Relaxed point defects in GePt3Cu4Be16 (I-42m)

Each is one defect in a periodic cell, named by the atoms that it adds and removes. Nearby atoms may have rearranged, and its site needn't be the most stable one. Unless it was free, the lattice is the bulk crystal's, which may come from another functional.

One interstitial H atom (Be32Cu8Ge2HPt6), relaxed in r2SCAN with the lattice free:
49
Lattice="3.054 -3.0655 -6.11 -0.0115 -0.0115 -12.22 6.1006 6.1006 -24.4285" pbc="T T T"
Be 8.341 3.808 -40.417
Be 6.9 3.727 -35.859
Be 6.886 5.276 -34.307
Be 5.341 5.33 -32.845
Be 6.801 2.239 -31.356
Be 5.406 3.842 -31.336
Be 5.394 2.251 -29.752
Be 6.804 3.834 -29.749
Cu 4.531 4.52 -29.062
Be 5.333 0.813 -28.146
Pt 6.105 3.026 -27.492
Be 3.807 3.795 -26.757
Be 5.311 5.3 -26.787
Cu 4.627 1.445 -25.906
Be 6.92 2.341 -25.226
Be 5.317 3.735 -25.246
Ge 6.083 6.072 -24.473
Be 3.768 0.75 -23.643
Be 5.328 2.329 -23.642
Cu 4.636 4.624 -22.966
Be 5.326 0.753 -22.116
Be 3.89 2.267 -22.036
Pt 3.049 -0.009 -21.396
Pt 6.103 3.039 -21.382
Be 2.256 2.244 -20.655
Be 3.855 3.843 -20.625
Cu 4.522 1.562 -19.796
Be 3.831 -0.727 -19.146
Be 2.239 0.67 -19.135
Ge 3.056 3.044 -18.319
Be 2.249 -0.725 -17.537
Be 3.827 0.703 -17.533
Cu 1.565 1.553 -16.847
Be 3.83 2.261 -16.006
Pt 3.068 -0.016 -15.286
Be 0.784 0.772 -14.575
Be 2.289 2.278 -14.538
Cu 1.483 -1.5 -13.718
Be 3.747 -0.827 -13.025
Be 2.35 0.765 -13.036
Pt 3.064 3.052 -12.268
Be 2.352 -0.817 -11.427
Cu 1.363 1.352 -10.768
H 2.611 2.599 -10.689
Be 2.299 -2.314 -9.925
Be 0.758 0.746 -8.431
Cu 1.577 -1.583 -7.608
Pt 0.006 -0.006 -6.115
Be 0.763 -0.767 -3.815
